Relaxed structures: Fm-3m LaMg3(111) on P63/mmc BN(0001)

3 cells of LaMg3(111) on 13 of BN(0001), with [11-2] along [7-5-20]; the film is strained by −1.4% and −1.4% in the plane and +1.0% along its normal. The learned potential PET-MAD placed the film on the substrate, for up to three pairs of terminations. DFT then relaxed up to 6 Å on each side of the interface, with the rest of the substrate held and the rest of the film rigid, and the same atoms of each slab alone.

The strained slab of Fm-3m LaMg3(111) alone (9 La and 27 Mg atoms), relaxed in r2SCAN+rVV10:
36
Lattice="-2.5023 8.6682 0 -6.2557 -6.5011 0 0 0 25.6" pbc="T T F"
La -5.748 0.06 6.857
La -0.859 1.484 6.857
La -4.541 5.012 6.861
Mg -2.858 -0.748 8.047
Mg -6.667 2.913 8.047
Mg -1.592 4.382 8.043
Mg -4.981 -2.868 9.028
Mg -3.734 2.191 9.022
Mg -2.481 7.245 9.017
Mg -5.833 0.025 10.082
Mg -0.821 1.468 10.083
Mg -4.578 5.087 10.078
La -2.913 -0.691 11.222
La -6.662 2.914 11.221
La -1.67 4.359 11.225
Mg -4.978 -2.868 12.384
Mg -3.727 2.189 12.384
Mg -2.476 7.245 12.384
Mg -5.813 0.022 13.442
Mg -0.808 1.467 13.442
Mg -4.562 5.078 13.442
Mg -2.892 -0.695 14.405
Mg -6.645 2.917 14.405
Mg -1.64 4.361 14.405
La -4.98 -2.859 15.646
La -3.729 2.197 15.646
La -2.478 7.254 15.646
Mg -5.813 0.025 17.232
Mg -0.809 1.47 17.232
Mg -4.562 5.082 17.232
Mg -2.894 -0.698 17.475
Mg -6.648 2.914 17.475
Mg -1.643 4.359 17.475
Mg -4.983 -2.863 18.731
Mg -3.732 2.194 18.731
Mg -2.48 7.25 18.731

The interface (78 B, 9 La, 27 Mg and 78 N atoms), relaxed in r2SCAN+rVV10:
192
Lattice="-2.5023 8.6682 0 -6.2557 -6.5011 0 0 0 44.8" pbc="T T F"
B -6.239 -5.056 6.784
N -6.239 -3.612 6.784
N -3.737 -3.611 6.784
B -4.988 -2.889 6.784
N -7.49 -1.444 6.784
N -4.988 -1.444 6.784
N -2.486 -1.444 6.784
B -6.239 -0.722 6.784
B -3.737 -0.722 6.784
B -1.234 -0.722 6.784
N -6.239 0.723 6.784
N -3.737 0.723 6.784
N -1.235 0.723 6.784
B -7.49 1.445 6.784
B -4.988 1.445 6.784
B -2.486 1.445 6.784
N -7.49 2.89 6.784
N -4.988 2.89 6.784
N -2.486 2.89 6.784
B -6.239 3.612 6.784
B -3.737 3.612 6.784
B -1.235 3.612 6.784
N -3.737 5.057 6.784
B -4.988 5.779 6.784
B -2.486 5.779 6.784
N -2.486 7.224 6.784
N -6.266 -5.066 10.107
B -6.265 -3.621 10.107
B -3.763 -3.621 10.107
N -5.014 -2.898 10.107
B -7.516 -1.454 10.107
B -5.014 -1.454 10.107
B -2.512 -1.454 10.107
N -6.266 -0.732 10.107
N -3.763 -0.732 10.107
N -1.261 -0.732 10.107
B -6.265 0.713 10.107
B -3.763 0.713 10.107
B -1.261 0.713 10.107
N -7.517 1.436 10.107
N -5.014 1.436 10.107
N -2.512 1.436 10.107
B -7.516 2.88 10.107
B -5.014 2.88 10.107
B -2.512 2.88 10.107
N -6.266 3.603 10.107
N -3.763 3.603 10.107
N -1.261 3.603 10.107
B -3.763 5.047 10.107
N -5.014 5.77 10.107
N -2.512 5.77 10.107
B -2.512 7.214 10.107
B -6.256 -5.056 13.476
N -6.256 -3.612 13.476
N -3.753 -3.612 13.476
B -5.005 -2.889 13.476
N -7.507 -1.445 13.476
N -5.005 -1.445 13.476
N -2.502 -1.445 13.476
B -6.256 -0.722 13.476
B -3.753 -0.722 13.476
B -1.251 -0.722 13.476
N -6.256 0.722 13.476
N -3.753 0.722 13.476
N -1.251 0.722 13.476
B -7.507 1.445 13.476
B -5.005 1.445 13.476
B -2.502 1.445 13.476
N -7.507 2.889 13.476
N -5.005 2.889 13.476
N -2.502 2.889 13.476
B -6.256 3.612 13.476
B -3.753 3.612 13.476
B -1.251 3.612 13.476
N -3.753 5.056 13.476
B -5.005 5.779 13.476
B -2.502 5.779 13.476
N -2.502 7.223 13.476
N -6.256 -5.056 16.711
B -6.256 -3.612 16.711
B -3.753 -3.612 16.711
N -5.005 -2.889 16.711
B -7.507 -1.445 16.711
B -5.005 -1.445 16.711
B -2.502 -1.445 16.711
N -6.256 -0.722 16.711
N -3.753 -0.722 16.711
N -1.251 -0.722 16.711
B -6.256 0.722 16.711
B -3.753 0.722 16.711
B -1.251 0.722 16.711
N -7.507 1.445 16.711
N -5.005 1.445 16.711
N -2.502 1.445 16.711
B -7.507 2.889 16.711
B -5.005 2.889 16.711
B -2.502 2.889 16.711
N -6.256 3.612 16.711
N -3.753 3.612 16.711
N -1.251 3.612 16.711
B -3.753 5.056 16.711
N -5.005 5.779 16.711
N -2.502 5.779 16.711
B -2.502 7.223 16.711
B -6.249 -5.054 20.007
N -6.25 -3.609 20.006
N -3.747 -3.609 20.009
B -4.998 -2.887 20.008
N -7.501 -1.442 20.009
N -4.998 -1.442 20.01
N -2.496 -1.442 20.009
B -6.25 -0.72 20.008
B -3.747 -0.72 20.008
B -1.245 -0.72 20.007
N -6.249 0.725 20.011
N -3.747 0.725 20.006
N -1.245 0.725 20.008
B -7.5 1.447 20.01
B -4.998 1.447 20.008
B -2.496 1.448 20.005
N -7.5 2.892 20.01
N -4.998 2.892 20.009
N -2.496 2.892 20.004
B -6.25 3.614 20.007
B -3.747 3.615 20.005
B -1.245 3.614 20.005
N -3.747 5.06 20.006
B -4.998 5.782 20.008
B -2.496 5.782 20.008
N -2.496 7.226 20.01
N -6.249 -5.056 23.279
B -6.251 -3.612 23.287
B -3.75 -3.608 23.305
N -5.001 -2.89 23.288
B -7.51 -1.448 23.304
B -4.996 -1.448 23.321
B -2.502 -1.447 23.309
N -3.75 -0.724 23.294
N -1.248 -0.719 23.343
B -6.252 0.725 23.344
B -3.75 0.72 23.293
B -1.245 0.728 23.287
N -7.502 1.445 23.332
N -5.001 1.441 23.288
N -2.499 1.444 23.276
B -7.504 2.888 23.328
B -4.996 2.884 23.292
B -2.498 2.889 23.279
N -6.247 3.611 23.343
N -3.749 3.612 23.275
N -1.248 3.611 23.275
B -3.75 5.058 23.287
N -5.001 5.779 23.287
N -2.5 5.78 23.287
B -2.496 7.223 23.331
N -6.254 -0.726 23.377
Mg -6.611 -1.296 26.336
Mg -1.612 0.075 26.344
Mg -5.419 3.714 26.343
Mg -5.79 -4.229 27.499
Mg -4.533 0.831 27.491
Mg -3.279 5.88 27.499
Mg -3.699 -2.061 27.742
Mg -2.447 2.994 27.736
Mg -7.453 1.55 27.783
La -6.617 -1.349 29.364
La -1.62 0.108 29.367
La -5.359 3.722 29.366
Mg -5.798 -4.23 30.573
Mg -4.556 0.831 30.57
Mg -3.294 5.893 30.573
Mg -3.712 -2.059 31.599
Mg -7.466 1.553 31.599
Mg -2.461 2.998 31.599
Mg -6.632 -1.335 32.658
Mg -1.627 0.109 32.658
Mg -5.381 3.721 32.658
La -5.8 -4.224 33.731
La -4.549 0.833 33.731
La -3.298 5.889 33.731
Mg -3.714 -2.058 34.907
Mg -7.468 1.554 34.907
Mg -2.463 2.998 34.907
Mg -6.633 -1.329 35.948
Mg -1.629 0.115 35.948
Mg -5.382 3.727 35.948
Mg -5.803 -4.221 36.875
Mg -4.552 0.836 36.875
Mg -3.301 5.892 36.875
La -3.72 -2.05 38.121
La -7.473 1.561 38.121
La -2.469 3.006 38.121

The strained slab of Fm-3m LaMg3(111) alone (9 La and 27 Mg atoms), relaxed in r2SCAN+rVV10:
36
Lattice="-2.5023 8.6682 0 -6.2557 -6.5011 0 0 0 25.6" pbc="T T F"
Mg -6.63 -1.332 6.911
Mg -1.626 0.116 6.911
Mg -5.377 3.727 6.911
Mg -5.781 -4.223 8.098
Mg -4.529 0.833 8.097
Mg -3.279 5.889 8.098
Mg -3.694 -2.057 8.376
Mg -7.448 1.555 8.368
Mg -2.443 3 8.378
La -6.609 -1.334 9.96
La -1.603 0.108 9.96
La -5.36 3.719 9.96
Mg -5.793 -4.22 11.17
Mg -4.54 0.835 11.17
Mg -3.291 5.89 11.17
Mg -3.702 -2.057 12.193
Mg -7.455 1.555 12.193
Mg -2.451 2.999 12.193
Mg -6.622 -1.334 13.252
Mg -1.617 0.111 13.252
Mg -5.37 3.723 13.252
La -5.79 -4.222 14.325
La -4.539 0.834 14.325
La -3.288 5.891 14.325
Mg -3.704 -2.057 15.501
Mg -7.457 1.555 15.501
Mg -2.453 3 15.501
Mg -6.623 -1.328 16.542
Mg -1.618 0.117 16.542
Mg -5.372 3.729 16.542
Mg -5.793 -4.219 17.469
Mg -4.541 0.837 17.469
Mg -3.29 5.894 17.469
La -3.71 -2.049 18.715
La -7.463 1.563 18.715
La -2.459 3.008 18.715

The interface (78 B, 9 La, 27 Mg and 78 N atoms), relaxed in r2SCAN+rVV10:
192
Lattice="-2.5023 8.6682 0 -6.2557 -6.5011 0 0 0 44.8" pbc="T T F"
B -6.239 -5.056 6.572
N -6.239 -3.612 6.572
N -3.737 -3.611 6.572
B -4.988 -2.889 6.572
N -7.49 -1.444 6.572
N -4.988 -1.444 6.572
N -2.486 -1.444 6.572
B -6.239 -0.722 6.572
B -3.737 -0.722 6.572
B -1.234 -0.722 6.572
N -6.239 0.723 6.572
N -3.737 0.723 6.572
N -1.235 0.723 6.572
B -7.49 1.445 6.572
B -4.988 1.445 6.572
B -2.486 1.445 6.572
N -7.49 2.89 6.572
N -4.988 2.89 6.572
N -2.486 2.89 6.572
B -6.239 3.612 6.572
B -3.737 3.612 6.572
B -1.235 3.612 6.572
N -3.737 5.057 6.572
B -4.988 5.779 6.572
B -2.486 5.779 6.572
N -2.486 7.224 6.572
N -6.266 -5.066 9.895
B -6.265 -3.621 9.895
B -3.763 -3.621 9.895
N -5.014 -2.898 9.895
B -7.516 -1.454 9.895
B -5.014 -1.454 9.895
B -2.512 -1.454 9.895
N -6.266 -0.732 9.895
N -3.763 -0.732 9.895
N -1.261 -0.732 9.895
B -6.265 0.713 9.895
B -3.763 0.713 9.895
B -1.261 0.713 9.895
N -7.517 1.436 9.895
N -5.014 1.436 9.895
N -2.512 1.436 9.895
B -7.516 2.88 9.895
B -5.014 2.88 9.895
B -2.512 2.88 9.895
N -6.266 3.603 9.895
N -3.763 3.603 9.895
N -1.261 3.603 9.895
B -3.763 5.047 9.895
N -5.014 5.77 9.895
N -2.512 5.77 9.895
B -2.512 7.214 9.895
B -6.256 -5.056 13.264
N -6.256 -3.612 13.264
N -3.753 -3.612 13.264
B -5.005 -2.889 13.264
N -7.507 -1.445 13.264
N -5.005 -1.445 13.264
N -2.502 -1.445 13.264
B -6.256 -0.722 13.264
B -3.753 -0.722 13.264
B -1.251 -0.722 13.264
N -6.256 0.722 13.264
N -3.753 0.722 13.264
N -1.251 0.722 13.264
B -7.507 1.445 13.264
B -5.005 1.445 13.264
B -2.502 1.445 13.264
N -7.507 2.889 13.264
N -5.005 2.889 13.264
N -2.502 2.889 13.264
B -6.256 3.612 13.264
B -3.753 3.612 13.264
B -1.251 3.612 13.264
N -3.753 5.056 13.264
B -5.005 5.779 13.264
B -2.502 5.779 13.264
N -2.502 7.223 13.264
N -6.256 -5.056 16.5
B -6.256 -3.612 16.5
B -3.753 -3.612 16.5
N -5.005 -2.889 16.5
B -7.507 -1.445 16.5
B -5.005 -1.445 16.5
B -2.502 -1.445 16.5
N -6.256 -0.722 16.5
N -3.753 -0.722 16.5
N -1.251 -0.722 16.5
B -6.256 0.722 16.5
B -3.753 0.722 16.5
B -1.251 0.722 16.5
N -7.507 1.445 16.5
N -5.005 1.445 16.5
N -2.502 1.445 16.5
B -7.507 2.889 16.5
B -5.005 2.889 16.5
B -2.502 2.889 16.5
N -6.256 3.612 16.5
N -3.753 3.612 16.5
N -1.251 3.612 16.5
B -3.753 5.056 16.5
N -5.005 5.779 16.5
N -2.502 5.779 16.5
B -2.502 7.223 16.5
B -6.256 -5.056 19.767
N -6.256 -3.611 19.765
N -3.754 -3.611 19.765
B -5.005 -2.889 19.767
N -7.508 -1.445 19.767
N -5.005 -1.445 19.766
N -2.502 -1.444 19.765
B -6.256 -0.723 19.767
B -3.754 -0.722 19.765
B -1.251 -0.722 19.767
N -6.256 0.721 19.765
N -3.753 0.723 19.765
N -1.251 0.723 19.766
B -7.506 1.445 19.767
B -5.005 1.444 19.766
B -2.502 1.445 19.765
N -7.507 2.89 19.765
N -5.005 2.889 19.766
N -2.502 2.89 19.765
B -6.256 3.612 19.767
B -3.754 3.612 19.767
B -1.251 3.612 19.767
N -3.753 5.056 19.767
B -5.005 5.779 19.767
B -2.502 5.78 19.769
N -2.502 7.225 19.767
N -6.257 -5.057 23.044
B -6.258 -3.612 23.044
B -3.753 -3.611 23.045
N -5.006 -2.889 23.044
B -5.004 -1.444 23.049
B -2.503 -1.447 23.048
N -3.753 -0.723 23.035
B -3.754 0.722 23.033
B -1.252 0.722 23.046
N -7.509 1.444 23.042
N -5.006 1.443 23.034
N -2.503 1.444 23.035
B -7.508 2.888 23.045
B -5.005 2.887 23.047
B -2.501 2.889 23.049
N -6.256 3.611 23.044
N -1.252 3.613 23.041
N -5.003 5.777 23.043
N -2.502 5.778 23.05
B -7.507 -1.446 23.055
N -6.256 -0.724 23.064
N -1.251 -0.723 23.058
B -6.258 0.722 23.05
N -3.754 3.611 23.06
B -3.754 5.056 23.053
B -2.503 7.224 23.052
Mg -4.929 -4.265 26.537
Mg -3.674 0.819 26.515
Mg -2.446 5.857 26.489
La -5.783 -1.354 27.539
La -0.77 0.072 27.573
La -4.517 3.697 27.588
Mg -2.882 -2.08 28.65
Mg -6.616 1.53 28.649
Mg -1.602 2.97 28.645
Mg -2.422 5.854 29.745
Mg -4.916 -4.263 29.774
Mg -3.665 0.804 29.767
Mg -5.756 -1.367 30.785
Mg -0.755 0.076 30.806
Mg -4.507 3.688 30.815
La -2.834 -2.091 31.914
La -6.588 1.52 31.914
La -1.583 2.965 31.914
Mg -4.919 -4.259 33.033
Mg -3.668 0.797 33.033
Mg -2.416 5.854 33.033
Mg -5.755 -1.369 34.089
Mg -0.75 0.075 34.089
Mg -4.504 3.687 34.089
Mg -2.837 -2.086 35.055
Mg -6.591 1.525 35.055
Mg -1.586 2.97 35.055
La -4.924 -4.252 36.304
La -3.673 0.804 36.304
La -2.422 5.861 36.304
Mg -5.757 -1.365 37.499
Mg -0.753 0.08 37.499
Mg -4.506 3.691 37.499
Mg -2.84 -2.088 38.05
Mg -6.593 1.524 38.05
Mg -1.588 2.969 38.05

The strained slab of Fm-3m LaMg3(111) alone (9 La and 27 Mg atoms), relaxed in r2SCAN+rVV10:
36
Lattice="-2.5023 8.6682 0 -6.2557 -6.5011 0 0 0 25.6" pbc="T T F"
Mg -2.558 -2.15 6.52
La -1.674 5.68 7.343
Mg -5.216 -3.101 7.887
Mg -4.466 -0.071 7.888
La -0.771 0.167 8.332
La -4.561 3.633 8.33
Mg -2.84 -2.081 9.607
Mg -6.589 1.364 9.561
Mg -1.508 3.121 9.561
Mg -4.883 -4.374 10.717
Mg -3.578 0.9 10.717
Mg -2.544 5.896 10.671
Mg -5.747 -1.362 10.926
Mg -0.756 0.084 11.64
Mg -4.508 3.701 11.639
La -2.832 -2.083 12.809
La -6.585 1.529 12.809
La -1.581 2.974 12.809
Mg -4.916 -4.251 13.928
Mg -3.665 0.806 13.928
Mg -2.414 5.862 13.928
Mg -5.752 -1.361 14.984
Mg -0.748 0.084 14.984
Mg -4.501 3.696 14.984
Mg -2.834 -2.078 15.95
Mg -6.588 1.534 15.95
Mg -1.583 2.979 15.95
La -4.921 -4.244 17.199
La -3.67 0.813 17.199
La -2.419 5.869 17.199
Mg -5.755 -1.357 18.395
Mg -0.75 0.088 18.395
Mg -4.503 3.7 18.395
Mg -2.837 -2.079 18.945
Mg -6.59 1.533 18.945
Mg -1.586 2.978 18.945
